Relaxed structures from a DFT study of O2 on Se's site in free-standing monolayer 1T-ZrSe2

They can include metastable forms and reference structures, such as a clean host or a free molecule. Learned potentials proposed many of the starting structures, and made any amorphous part.

A slab (O2Se71Zr36, charge +2), relaxed in r2SCAN+rVV10:
109
Lattice="22.7573 0 0 -11.3786 19.7084 0 0 0 19" pbc="T T F"
Se 1.871 0.911 7.703
Se -0.135 4.525 7.714
Se 5.708 1.023 7.788
Se 20.775 1.031 7.834
Se 3.676 4.395 7.788
Se 7.675 4.409 7.775
Se 9.471 1.105 7.913
Se 11.497 4.447 7.913
Se 1.849 7.702 7.912
Se 5.691 7.711 7.85
Se 9.558 7.715 7.943
Se -3.779 17.395 7.882
Se 13.291 1.129 7.994
Se 17.033 1.119 7.977
Se 15.165 4.399 8.048
Se 18.948 4.38 7.968
Se -1.952 7.677 7.99
Se -3.805 10.9 8.047
Se -0.035 10.943 8.001
Se 3.787 10.968 7.956
Se 7.603 10.986 7.966
Se 11.422 10.984 8.033
Se -5.694 14.122 7.991
Se -1.901 14.187 7.994
Se 1.892 14.222 7.988
Se 5.698 14.242 7.994
Se 9.509 14.261 8.015
Se 13.282 14.271 8.049
Se -7.574 17.475 7.976
Se 0.004 17.497 7.958
Se 3.794 17.519 7.987
Se 7.585 17.493 7.978
Se 11.386 17.599 8.017
Se 13.306 7.675 8.056
Se 17.057 7.654 8.07
Se 15.176 10.926 8.067
Zr 5.699 3.358 9.102
O 2.726 1.696 9.215
Zr 1.584 3.427 9.266
Zr 9.655 3.404 9.284
Zr -3.76 19.563 9.334
Zr -1.83 3.207 9.427
Zr 3.812 6.608 9.37
Zr 7.599 6.622 9.405
Zr -0.07 6.665 9.493
Zr 1.909 9.864 9.512
Zr 5.696 9.891 9.498
Zr 9.482 9.892 9.53
Zr 3.797 13.152 9.549
Zr -5.696 16.359 9.481
Zr -1.869 16.352 9.54
Zr 1.901 16.417 9.537
Zr -7.467 19.693 9.494
Zr 0.003 19.691 9.485
Zr 7.544 19.705 9.471
Zr -0.087 0.148 9.552
Zr 13.343 3.272 9.635
Zr 17.103 3.288 9.566
Zr 18.957 6.541 9.602
Zr 11.408 6.655 9.603
Zr -1.922 9.883 9.616
Zr 13.293 9.888 9.634
Zr -3.801 13.123 9.597
Zr 0.017 13.114 9.566
Zr 15.17 13.134 9.621
Zr 7.595 13.169 9.568
Zr 11.381 13.165 9.606
Zr 5.692 16.421 9.567
Zr -9.486 16.453 9.603
Zr 9.5 16.458 9.551
Zr 3.78 19.687 9.551
Zr 15.178 6.573 9.656
Zr 17.071 9.835 9.657
O -0.018 2.242 9.979
Se 5.69 5.439 10.853
Se 11.251 2.219 11.033
Se 1.889 5.319 10.954
Se -1.834 5.364 11.049
Se 9.423 5.406 10.989
Se 3.803 8.69 11.031
Se 7.572 8.723 11.042
Se -5.606 18.514 11.01
Se -1.94 18.638 11.026
Se -9.471 18.793 11.04
Se 7.224 2.048 11.102
Se 19.063 2.189 11.056
Se 0.04 8.717 11.116
Se 1.912 12.022 11.114
Se 5.691 12.021 11.103
Se 9.472 12.049 11.135
Se -3.776 15.316 11.108
Se 0.003 15.332 11.119
Se 3.786 15.329 11.119
Se -7.574 15.356 11.136
Se 7.6 15.354 11.127
Se 1.859 18.623 11.098
Se 5.701 18.632 11.103
Se 9.501 18.71 11.089
Se 15.185 2.172 11.152
Se 17.096 5.435 11.178
Se 13.247 5.47 11.172
Se -3.773 8.72 11.183
Se 11.336 8.768 11.161
Se 15.164 8.756 11.214
Se -5.684 12.05 11.186
Se -1.872 12.031 11.164
Se 13.263 12.059 11.19
Se 11.379 15.387 11.155
Se 4.847 2.046 11.297

A slab (O2Se71Zr36, charge +2), relaxed in r2SCAN+rVV10:
109
Lattice="22.7573 0 0 -11.3786 19.7084 0 0 0 19" pbc="T T F"
Se 0.732 1.261 7.533
Se 21.142 1.229 7.893
Se -0.161 4.586 8.025
Se 9.492 1.114 8.118
Se 13.305 1.132 8.143
Se 3.679 4.283 8.053
Se 7.626 4.41 8.087
Se 1.863 7.711 8.093
Se 5.695 7.665 8.135
Se -1.915 14.216 8.149
Se 1.918 14.227 8.142
Se -3.821 17.482 8.146
Se 0.013 17.527 8.115
Se 5.579 1.011 8.159
Se 17.203 1.075 8.236
Se 11.392 4.401 8.202
Se 15.202 4.394 8.221
Se 19.006 4.362 8.215
Se -1.967 7.726 8.161
Se 9.486 7.676 8.227
Se 17.044 7.671 8.227
Se -3.84 10.958 8.202
Se -0.022 10.957 8.156
Se 3.811 10.966 8.158
Se 7.608 10.97 8.243
Se -5.738 14.212 8.218
Se 5.744 14.233 8.204
Se -7.629 17.49 8.241
Se 3.844 17.522 8.161
Se 13.272 7.677 8.261
Se 11.374 10.965 8.289
Se 15.145 10.953 8.275
Se 13.251 14.244 8.306
Se 9.508 14.287 8.311
Se 7.652 17.58 8.293
Se 11.404 17.616 8.389
Zr 1.629 3.294 9.506
Zr 5.745 3.337 9.509
Zr 3.745 6.56 9.582
Zr -3.747 19.705 9.64
Zr 15.135 0.025 9.681
Zr 9.512 3.291 9.739
Zr -3.808 6.595 9.747
Zr -0.028 6.639 9.689
Zr 7.573 6.588 9.741
Zr 1.885 9.872 9.702
Zr 5.672 9.854 9.741
Zr 3.786 13.122 9.739
Zr 0.003 13.154 9.703
Zr -1.874 16.418 9.671
Zr 1.912 16.42 9.677
Zr 5.688 16.362 9.745
Zr 0.007 19.702 9.683
O 2.584 1.453 9.809
Zr -1.784 3.331 9.808
Zr 13.301 3.307 9.774
Zr 17.113 3.311 9.772
Zr 11.376 6.574 9.805
Zr 15.176 6.572 9.816
Zr -1.903 9.868 9.754
Zr 9.475 9.854 9.824
Zr 17.055 9.862 9.818
Zr -3.776 13.103 9.759
Zr 7.601 13.141 9.841
Zr -5.634 16.317 9.777
Zr -7.445 19.487 9.828
Zr 0.153 0.219 9.947
Zr 13.271 9.844 9.853
Zr 11.369 13.128 9.875
Zr 15.157 13.124 9.865
Zr 13.23 16.389 9.89
Zr 9.516 16.462 9.883
Zr 7.462 19.614 9.955
O -0.05 2.298 10.385
Se 1.822 5.4 11.148
Se 3.653 2.245 11.224
Se 7.495 2.197 11.193
Se 5.589 5.379 11.195
Se 3.756 8.676 11.235
Se -1.895 18.625 11.24
Se 11.359 2.167 11.282
Se 15.19 2.172 11.3
Se 19.089 2.217 11.298
Se 9.432 5.447 11.314
Se -1.85 5.493 11.31
Se 7.529 8.715 11.333
Se -3.774 8.754 11.341
Se 0.005 8.804 11.292
Se 5.654 12.02 11.331
Se -1.88 12.081 11.312
Se 1.894 12.054 11.285
Se 3.782 15.346 11.295
Se -3.745 15.351 11.315
Se 0.013 15.352 11.255
Se 1.909 18.622 11.254
Se 13.272 5.454 11.362
Se 17.1 5.466 11.354
Se 11.354 8.737 11.393
Se 15.18 8.747 11.393
Se -5.655 12.046 11.375
Se 9.458 12.027 11.416
Se 13.272 12.037 11.428
Se -7.543 15.331 11.393
Se 7.568 15.352 11.388
Se -9.452 18.614 11.431
Se -5.601 18.601 11.354
Se 5.64 18.599 11.385
Se 9.583 18.799 11.359
Se 11.367 15.333 11.467

A slab (O2Se71Zr36), relaxed in r2SCAN+rVV10:
109
Lattice="22.7573 0 0 -11.3786 19.7084 0 0 0 19" pbc="T T F"
Se 20.768 1.029 7.579
Se -0.048 4.441 7.593
Se 1.995 0.995 7.651
Se 17.013 1.097 7.749
Se 7.668 4.397 7.736
Se 18.947 4.361 7.709
Se 1.913 7.664 7.742
Se 5.677 7.667 7.735
Se 7.585 10.971 7.748
Se 7.561 17.487 7.734
Se 11.377 17.559 7.728
Se 9.441 1.104 7.842
Se 13.252 1.114 7.824
Se 3.74 4.31 7.794
Se 11.412 4.402 7.806
Se 15.138 4.38 7.812
Se -1.92 7.675 7.752
Se 9.529 7.687 7.765
Se 13.284 7.663 7.813
Se 17.055 7.654 7.793
Se -3.797 10.938 7.807
Se -0.014 10.942 7.791
Se 15.177 10.947 7.794
Se 3.77 10.954 7.764
Se 11.4 10.971 7.774
Se -5.692 14.214 7.79
Se -1.904 14.219 7.812
Se 1.875 14.227 7.798
Se 5.672 14.235 7.769
Se 9.485 14.254 7.756
Se 13.278 14.274 7.781
Se -3.791 17.477 7.788
Se -0.024 17.506 7.811
Se 3.765 17.515 7.786
Se 5.641 1.092 7.878
Se -7.589 17.667 7.897
Zr -0.01 0.153 9.214
Zr -1.778 3.197 9.179
Zr 5.739 3.414 9.176
Zr -0.011 6.516 9.246
Zr 7.58 19.701 9.245
Zr 1.729 3.094 9.329
Zr 17.118 3.276 9.309
Zr 9.587 3.365 9.299
Zr 18.979 6.531 9.303
Zr 3.763 6.552 9.326
Zr 7.597 6.652 9.297
Zr 1.88 9.831 9.343
Zr 5.675 9.872 9.292
Zr 9.49 9.907 9.304
Zr 3.785 13.139 9.345
Zr -7.6 13.16 9.348
Zr 7.587 13.168 9.325
Zr 11.385 13.198 9.331
Zr -5.773 16.434 9.325
Zr 5.693 16.423 9.339
Zr -9.47 16.523 9.315
Zr 9.509 16.468 9.303
Zr -3.821 19.595 9.325
Zr 3.784 19.691 9.349
Zr 13.33 3.272 9.43
Zr 11.403 6.632 9.402
Zr 15.189 6.571 9.386
Zr -1.901 9.833 9.368
Zr -5.677 9.85 9.368
Zr 13.29 9.886 9.356
Zr -3.811 13.139 9.383
Zr -0.008 13.112 9.375
Zr -1.91 16.371 9.407
Zr 1.888 16.415 9.362
Zr -0.021 19.685 9.361
Zr 3.765 0.328 9.711
O -0.087 2.159 9.861
O 2.882 1.994 10.432
Se 19.052 2.187 10.811
Se -1.861 5.353 10.811
Se 1.861 5.372 10.823
Se 5.721 5.536 10.838
Se 9.505 18.694 10.816
Se 11.325 2.199 10.935
Se 15.204 2.179 10.931
Se 17.103 5.445 10.903
Se 9.467 5.49 10.897
Se -3.791 8.706 10.909
Se 0.002 8.694 10.877
Se 3.802 8.739 10.88
Se 7.586 8.787 10.872
Se 11.361 8.799 10.924
Se 15.167 8.765 10.933
Se -5.713 12.038 10.928
Se -1.901 12.017 10.933
Se 1.902 12.018 10.915
Se 5.695 12.035 10.884
Se 9.478 12.065 10.886
Se 13.259 12.066 10.913
Se -7.629 15.346 10.913
Se -3.818 15.308 10.93
Se 0.003 15.309 10.943
Se 3.794 15.322 10.911
Se 7.597 15.349 10.884
Se 11.362 15.367 10.889
Se -1.902 18.594 10.934
Se 1.886 18.609 10.926
Se 5.709 18.624 10.878
Se -9.624 18.689 10.913
Se 13.282 5.488 10.954
Se -5.651 18.529 10.96
Se 7.626 2.062 11.099
Se 5.262 2.124 11.421

A slab (O2Se71Zr36), relaxed in r2SCAN+rVV10:
109
Lattice="22.7573 0 0 -11.3786 19.7084 0 0 0 19" pbc="T T F"
Se 1.967 1.105 7.594
Se -0.012 4.491 7.586
Se 5.703 1.107 7.73
Se 20.731 1.061 7.656
Se 3.779 4.401 7.696
Se 19.007 4.362 7.736
Se -1.912 7.698 7.741
Se 1.92 7.706 7.743
Se 15.196 10.938 7.747
Se 9.461 14.152 7.725
Se 13.286 14.243 7.734
Se -7.598 17.502 7.737
Se 9.474 1.101 7.77
Se 13.266 1.106 7.76
Se 7.58 4.395 7.762
Se 11.38 4.377 7.763
Se 15.214 4.36 7.769
Se 13.291 7.637 7.761
Se 5.702 7.691 7.789
Se 9.479 7.659 7.786
Se 17.092 7.651 7.759
Se 7.591 10.91 7.785
Se 11.381 10.899 7.752
Se -3.782 10.958 7.77
Se 0.007 10.967 7.776
Se 3.818 10.956 7.803
Se -5.676 14.247 7.759
Se -1.896 14.248 7.78
Se 1.897 14.254 7.785
Se 5.722 14.263 7.82
Se -3.798 17.528 7.767
Se -0.01 17.527 7.778
Se 3.762 17.536 7.761
Se 11.348 17.601 7.796
Se 17.206 1.026 7.887
Se 7.615 17.564 7.867
Zr 3.751 0.035 9.237
Zr -1.76 3.215 9.225
Zr 1.763 3.225 9.182
Zr -0.003 6.575 9.25
Zr 9.568 16.31 9.168
Zr 7.571 0.013 9.336
Zr 11.389 0.014 9.345
Zr 15.225 0.066 9.302
Zr -0.082 0.241 9.336
Zr 17.149 3.223 9.313
Zr 5.651 3.29 9.28
Zr 9.474 3.274 9.33
Zr 13.301 3.285 9.321
Zr -3.765 6.524 9.316
Zr 3.762 6.529 9.296
Zr 11.4 6.539 9.33
Zr 15.222 6.533 9.324
Zr -5.665 9.838 9.328
Zr 13.318 9.818 9.297
Zr -1.896 9.85 9.342
Zr 1.887 9.868 9.337
Zr 7.604 13.006 9.281
Zr -7.563 13.142 9.293
Zr -3.788 13.144 9.339
Zr -0.002 13.15 9.342
Zr 11.446 13.084 9.29
Zr 3.784 13.166 9.336
Zr -5.702 16.448 9.332
Zr -1.915 16.442 9.347
Zr -9.484 16.458 9.327
Zr 5.605 16.501 9.304
Zr 7.58 6.552 9.356
Zr 5.652 9.811 9.405
Zr 9.525 9.8 9.381
Zr 1.859 16.46 9.374
Zr 7.883 19.565 9.707
O 0.018 2.28 9.869
O 9.765 19.501 10.437
Se 3.681 2.22 10.802
Se -1.834 5.415 10.827
Se 1.859 5.401 10.809
Se 11.415 15.266 10.834
Se -9.547 18.695 10.824
Se 7.546 2.213 10.878
Se 11.383 2.208 10.893
Se 15.2 2.212 10.896
Se 19.096 2.271 10.916
Se 5.654 5.456 10.881
Se 9.489 5.469 10.901
Se 13.296 5.471 10.893
Se 17.103 5.467 10.89
Se -3.779 8.741 10.891
Se 0.006 8.74 10.877
Se 3.774 8.736 10.915
Se 7.594 8.742 10.929
Se 11.418 8.747 10.906
Se 15.188 8.75 10.884
Se -5.696 12.044 10.884
Se 9.501 12.044 10.881
Se 13.298 12.027 10.868
Se -1.897 12.051 10.904
Se 1.901 12.058 10.907
Se 5.723 12.083 10.913
Se -7.603 15.332 10.878
Se -3.811 15.341 10.9
Se -0.015 15.338 10.916
Se 3.776 15.343 10.907
Se -5.738 18.647 10.86
Se -1.914 18.632 10.9
Se 1.887 18.643 10.898
Se 5.593 18.617 10.942
Se 7.454 15.355 11.081
Se 8.691 17.37 11.414

A slab (O2Se71Zr36), relaxed in r2SCAN+rVV10:
109
Lattice="22.7573 0 0 -11.3786 19.7084 0 0 0 19" pbc="T T F"
Se -0.074 4.523 7.44
Se 20.761 1.033 7.528
Se 2.009 0.946 7.561
Se 17.023 1.086 7.713
Se 3.847 4.381 7.661
Se 18.969 4.374 7.657
Se -1.916 7.695 7.721
Se 1.903 7.691 7.735
Se 13.254 1.089 7.8
Se 11.362 4.381 7.825
Se 15.154 4.39 7.76
Se 5.708 7.656 7.814
Se 13.248 7.68 7.821
Se 17.045 7.681 7.765
Se 3.812 10.942 7.824
Se -3.803 10.956 7.809
Se 0 10.955 7.805
Se 15.153 10.976 7.839
Se -5.698 14.238 7.85
Se -1.9 14.234 7.835
Se 1.904 14.22 7.827
Se 5.696 14.213 7.826
Se 9.492 14.234 7.832
Se -0.003 17.511 7.839
Se 3.79 17.498 7.8
Se 7.582 17.465 7.75
Se 11.402 17.536 7.76
Se 5.714 1.085 7.923
Se 9.468 1.076 7.856
Se 7.487 4.315 7.916
Se 9.451 7.655 7.852
Se 7.582 10.942 7.853
Se 11.366 10.968 7.855
Se 13.275 14.291 7.86
Se -3.787 17.528 7.868
Se -7.567 17.622 7.922
Zr 1.663 3.257 8.906
Zr 0.001 0.193 9.141
Zr -1.805 3.211 9.119
Zr 18.962 -0.001 9.219
Zr -0.027 6.598 9.241
Zr 15.177 -0.001 9.341
Zr 17.078 3.284 9.253
Zr 3.761 6.504 9.259
Zr 18.965 6.539 9.261
Zr 15.17 6.564 9.341
Zr 9.504 16.478 9.343
Zr 11.391 0.004 9.404
Zr 9.438 3.283 9.394
Zr 13.261 3.279 9.362
Zr 7.559 6.53 9.409
Zr 11.37 6.562 9.394
Zr 1.909 9.842 9.357
Zr 5.682 9.832 9.417
Zr 9.469 9.848 9.417
Zr -1.918 9.867 9.351
Zr 13.265 9.864 9.401
Zr 17.06 9.85 9.371
Zr 0.005 13.126 9.385
Zr 3.799 13.133 9.399
Zr 7.593 13.148 9.408
Zr -7.591 13.161 9.424
Zr -3.805 13.156 9.4
Zr 11.373 13.169 9.416
Zr -1.894 16.408 9.414
Zr 1.896 16.42 9.382
Zr 5.694 16.42 9.369
Zr -9.489 16.491 9.397
Zr -5.708 16.454 9.412
Zr 3.799 0.139 9.548
Zr 5.518 3.206 9.524
Zr -3.758 19.694 9.473
O -0.014 2.241 9.693
O 3.406 2.3 9.913
Se 1.821 5.226 10.702
Se 19.084 2.212 10.753
Se -1.863 5.353 10.754
Se 9.539 18.749 10.791
Se 11.41 2.194 10.95
Se 15.23 2.203 10.878
Se 17.104 5.446 10.855
Se 13.293 5.469 10.929
Se -3.786 8.7 10.887
Se -0.005 8.68 10.878
Se 3.756 8.681 10.905
Se 15.181 8.738 10.933
Se -1.891 12.01 10.943
Se 1.895 12.014 10.945
Se 3.809 15.33 10.946
Se 7.611 15.368 10.931
Se 1.93 18.614 10.94
Se 5.735 18.649 10.873
Se -9.618 18.815 10.902
Se 7.644 2.187 11.008
Se 5.586 5.474 10.952
Se 9.471 5.471 10.968
Se 7.572 8.739 10.978
Se 11.378 8.752 10.966
Se -5.691 12.029 10.957
Se 5.69 12.034 10.965
Se 9.483 12.056 10.976
Se 13.268 12.052 10.973
Se -3.781 15.306 10.975
Se 0.02 15.311 10.959
Se -7.618 15.363 10.976
Se 11.37 15.394 10.955
Se -5.652 18.556 11.019
Se -1.855 18.594 10.997
Se 4.237 1.976 11.56

A slab (O2Se71Zr36), relaxed in r2SCAN+rVV10:
109
Lattice="22.7573 0 0 -11.3786 19.7084 0 0 0 19" pbc="T T F"
Se 3.776 4.369 7.748
Se 9.474 7.659 7.727
Se 5.675 1.045 7.837
Se 11.376 4.345 7.777
Se 7.581 4.353 7.756
Se 15.163 4.37 7.814
Se 1.846 7.676 7.836
Se 5.665 7.673 7.755
Se 13.286 7.67 7.752
Se 7.555 10.964 7.776
Se 11.389 10.955 7.751
Se 15.215 10.974 7.818
Se 9.47 14.231 7.814
Se 13.297 14.296 7.85
Se 1.83 0.996 7.876
Se 9.499 1.041 7.857
Se 13.337 1.03 7.923
Se 20.791 1.055 7.869
Se -0.118 4.37 7.876
Se -1.916 7.666 7.915
Se 17.132 7.651 7.85
Se -3.758 10.965 7.903
Se -0.02 10.971 7.919
Se 3.755 10.99 7.857
Se -1.882 14.242 7.945
Se -5.658 14.255 7.903
Se 5.665 14.32 7.923
Se -7.594 17.5 7.915
Se -3.784 17.489 7.919
Se 19.09 4.286 8.019
Se 1.888 14.273 7.958
Se 0.03 17.491 7.958
Se 3.824 17.536 8.032
Se 11.361 17.673 8.019
Se 17.204 1.012 8.102
Se 7.583 17.678 8.102
Zr 5.648 3.283 9.309
Zr 9.473 3.274 9.347
Zr 3.77 6.534 9.308
Zr 7.57 6.56 9.289
Zr 11.376 6.564 9.293
Zr 15.184 6.567 9.341
Zr 5.676 9.851 9.346
Zr 9.476 9.854 9.293
Zr 13.281 9.857 9.312
Zr 11.383 13.15 9.339
Zr 3.718 0.026 9.427
Zr 7.562 0.001 9.439
Zr 1.786 3.218 9.35
Zr 13.285 3.278 9.382
Zr 17.081 3.289 9.412
Zr -0.014 6.487 9.427
Zr -5.675 9.841 9.412
Zr 1.886 9.831 9.439
Zr -7.59 13.157 9.411
Zr 7.584 13.15 9.381
Zr 9.493 16.431 9.412
Zr 11.397 0.002 9.473
Zr 18.988 6.494 9.486
Zr -1.891 9.82 9.504
Zr -3.793 13.137 9.495
Zr 0.008 13.137 9.521
Zr 3.803 13.153 9.472
Zr -5.714 16.442 9.504
Zr -1.893 16.431 9.52
Zr 13.222 16.481 9.487
Zr 15.252 0.027 9.608
Zr 1.931 16.443 9.58
Zr 5.753 16.479 9.608
Zr 22.59 0.24 9.796
Zr 20.986 3.017 9.796
Zr 19.239 0.158 9.949
O 0.225 2.318 10.212
O 20.948 1.144 10.679
Se 3.773 2.242 10.937
Se 7.563 2.236 10.928
Se 1.933 5.432 10.936
Se 5.693 5.477 10.879
Se 9.471 5.497 10.876
Se 13.245 5.511 10.903
Se 3.823 8.716 10.927
Se 7.6 8.739 10.875
Se 11.368 8.753 10.866
Se 15.136 8.765 10.923
Se 9.499 11.999 10.902
Se 13.262 12.011 10.923
Se 11.351 2.238 10.966
Se 15.096 2.269 11.043
Se 16.998 5.555 10.993
Se 0.025 8.735 11.018
Se -3.818 8.756 11.027
Se -5.718 12.027 11.002
Se 1.92 12.016 11.037
Se 5.717 11.996 10.965
Se 7.617 15.223 11.043
Se 11.413 15.227 10.993
Se -7.6 15.308 11.027
Se -5.697 18.647 11.018
Se -1.909 18.647 11.037
Se -1.85 5.453 11.082
Se -1.902 12.037 11.064
Se -3.802 15.327 11.064
Se -0.01 15.323 11.096
Se 3.806 15.292 11.109
Se 1.872 18.643 11.109
Se -9.477 18.663 11.083
Se 5.71 18.625 11.219
Se 18.661 2.469 11.273
Se 9.572 18.209 11.273

A slab (O2Se71Zr36, charge +1, net moment 1 μB), relaxed in r2SCAN+rVV10:
109
Lattice="22.7573 0 0 -11.3786 19.7084 0 0 0 19" pbc="T T F"
Se -0.074 4.515 7.431
Se 20.763 1.028 7.526
Se 2.014 0.941 7.568
Se 18.967 4.376 7.641
Se 17.022 1.081 7.703
Se 3.851 4.38 7.656
Se 15.151 4.392 7.741
Se -1.915 7.699 7.71
Se 1.905 7.692 7.723
Se 13.252 1.082 7.791
Se 11.358 4.381 7.809
Se 5.708 7.662 7.806
Se 9.45 7.66 7.841
Se 13.249 7.689 7.809
Se 17.046 7.689 7.754
Se 3.811 10.944 7.825
Se -3.803 10.961 7.812
Se 0 10.958 7.806
Se 15.154 10.985 7.842
Se -1.901 14.234 7.847
Se 1.904 14.22 7.836
Se 5.695 14.213 7.833
Se 9.492 14.237 7.838
Se -0.005 17.505 7.846
Se 3.787 17.494 7.804
Se 7.581 17.463 7.753
Se 11.403 17.54 7.767
Se 5.717 1.076 7.928
Se 9.465 1.069 7.854
Se 7.481 4.312 7.906
Se 7.58 10.949 7.853
Se 11.367 10.974 7.855
Se -5.697 14.241 7.864
Se 13.277 14.295 7.87
Se -3.787 17.525 7.881
Se -7.565 17.621 7.934
Zr 1.664 3.254 8.904
Zr 0.001 0.187 9.148
Zr -1.802 3.208 9.11
Zr 18.964 0.001 9.218
Zr 17.08 3.282 9.235
Zr 3.757 6.499 9.248
Zr 18.964 6.534 9.245
Zr -0.028 6.596 9.224
Zr 15.176 0 9.339
Zr 13.262 3.279 9.344
Zr 15.168 6.56 9.324
Zr 9.504 16.475 9.35
Zr 11.39 0.005 9.405
Zr 9.438 3.282 9.382
Zr 7.555 6.527 9.397
Zr 11.367 6.558 9.378
Zr 1.909 9.843 9.356
Zr 5.681 9.826 9.418
Zr 9.469 9.846 9.412
Zr 17.062 9.846 9.372
Zr -1.917 9.865 9.351
Zr 13.264 9.859 9.401
Zr 0.005 13.126 9.395
Zr 3.8 13.133 9.407
Zr 7.592 13.144 9.417
Zr -7.592 13.155 9.436
Zr -3.806 13.155 9.412
Zr 11.373 13.167 9.422
Zr -1.892 16.409 9.429
Zr 1.899 16.42 9.392
Zr 5.697 16.422 9.375
Zr -9.485 16.489 9.411
Zr -5.707 16.454 9.43
Zr 5.52 3.205 9.53
Zr -3.76 19.694 9.486
Zr 3.798 0.143 9.56
O -0.014 2.243 9.69
O 3.424 2.31 9.908
Se 19.072 2.217 10.743
Se 1.819 5.231 10.696
Se -1.863 5.351 10.743
Se 17.102 5.445 10.841
Se 9.537 18.75 10.796
Se 11.41 2.199 10.941
Se 15.223 2.209 10.866
Se 5.589 5.475 10.946
Se 13.293 5.469 10.913
Se -3.788 8.693 10.884
Se -0.005 8.671 10.872
Se 3.755 8.677 10.902
Se 15.179 8.731 10.929
Se 7.61 15.368 10.939
Se 1.931 18.617 10.944
Se 5.733 18.651 10.874
Se -9.621 18.813 10.911
Se 7.649 2.192 11.008
Se 9.474 5.471 10.955
Se 7.573 8.733 10.974
Se 11.377 8.747 10.962
Se -5.692 12.024 10.968
Se -1.89 12.002 10.952
Se 1.895 12.005 10.951
Se 5.69 12.031 10.973
Se 9.483 12.05 10.981
Se 13.266 12.048 10.982
Se -3.78 15.301 10.992
Se 0.021 15.307 10.972
Se 3.81 15.327 10.956
Se -7.62 15.363 10.993
Se 11.366 15.391 10.964
Se -5.649 18.557 11.034
Se -1.849 18.594 11.007
Se 4.229 1.976 11.569

A slab (O2Se71Zr36, charge +2), relaxed in HSE06:
109
Lattice="22.7534 0 0 -11.3767 19.705 0 0 0 19" pbc="T T F"
Se 0.729 1.259 7.556
Se 21.144 1.241 7.886
Se -0.147 4.577 8.048
Se 9.492 1.115 8.107
Se 13.298 1.132 8.133
Se 3.679 4.284 8.076
Se 7.643 4.42 8.069
Se 1.859 7.702 8.107
Se 5.691 7.665 8.129
Se -1.919 14.21 8.145
Se 1.908 14.218 8.133
Se -3.822 17.482 8.14
Se 0.004 17.523 8.105
Se 5.591 1.018 8.157
Se 17.181 1.07 8.231
Se 11.401 4.404 8.187
Se 15.204 4.395 8.215
Se 19.011 4.358 8.221
Se -1.958 7.714 8.174
Se 9.493 7.682 8.209
Se 17.048 7.67 8.228
Se -0.024 10.947 8.158
Se -3.837 10.953 8.203
Se 3.803 10.957 8.153
Se 7.602 10.965 8.23
Se -5.738 14.211 8.213
Se 5.732 14.223 8.19
Se -7.629 17.501 8.238
Se 3.829 17.515 8.151
Se 13.279 7.679 8.25
Se 11.376 10.967 8.276
Se 15.147 10.954 8.27
Se 13.246 14.246 8.293
Se 9.499 14.276 8.294
Se 7.629 17.574 8.282
Se 11.378 17.608 8.373
Zr 1.627 3.28 9.539
Zr 5.772 3.352 9.499
Zr 7.633 0.002 9.633
Zr 3.753 6.555 9.585
Zr 15.113 0.021 9.675
Zr 9.523 3.296 9.722
Zr -0.024 6.634 9.712
Zr 7.584 6.597 9.722
Zr 5.671 9.85 9.733
Zr 1.884 9.864 9.704
Zr -0.003 13.148 9.696
Zr 3.776 13.111 9.727
Zr 5.668 16.344 9.729
Zr -1.881 16.414 9.661
Zr 1.901 16.412 9.662
Zr 0.001 19.699 9.67
O 2.678 1.511 9.826
Zr -1.775 3.325 9.809
Zr 13.302 3.31 9.762
Zr 17.111 3.308 9.767
Zr -3.806 6.592 9.75
Zr 11.38 6.578 9.787
Zr 15.176 6.572 9.808
Zr 13.27 9.846 9.84
Zr -1.904 9.864 9.755
Zr 9.477 9.855 9.805
Zr 17.052 9.861 9.816
Zr -3.779 13.101 9.754
Zr 7.592 13.131 9.824
Zr -5.637 16.319 9.765
Zr -7.441 19.5 9.826
Zr 0.071 0.192 9.936
Zr 11.365 13.126 9.86
Zr 15.152 13.127 9.854
Zr 9.496 16.442 9.859
Zr 13.219 16.392 9.867
Zr 7.42 19.594 9.947
O -0.051 2.277 10.386
Se 7.514 2.205 11.179
Se 3.726 2.261 11.231
Se 1.83 5.395 11.162
Se 5.615 5.394 11.182
Se 3.76 8.677 11.233
Se 0.006 15.347 11.242
Se -1.894 18.621 11.228
Se 1.898 18.612 11.241
Se 11.36 2.168 11.266
Se 15.181 2.168 11.288
Se 19.081 2.202 11.284
Se -1.853 5.483 11.316
Se 9.44 5.453 11.293
Se 13.27 5.455 11.347
Se 17.093 5.461 11.347
Se 7.536 8.719 11.316
Se -3.776 8.751 11.34
Se 0.004 8.804 11.297
Se 5.649 12.017 11.316
Se -1.885 12.079 11.306
Se 1.89 12.053 11.277
Se 3.769 15.338 11.28
Se -3.752 15.35 11.303
Se -5.599 18.601 11.343
Se 11.354 8.739 11.374
Se 15.174 8.747 11.383
Se -5.661 12.048 11.366
Se 9.455 12.027 11.396
Se 13.266 12.039 11.412
Se -7.554 15.338 11.375
Se 7.553 15.34 11.368
Se 11.357 15.335 11.444
Se -9.477 18.636 11.39
Se 5.612 18.58 11.377
Se 9.533 18.769 11.355
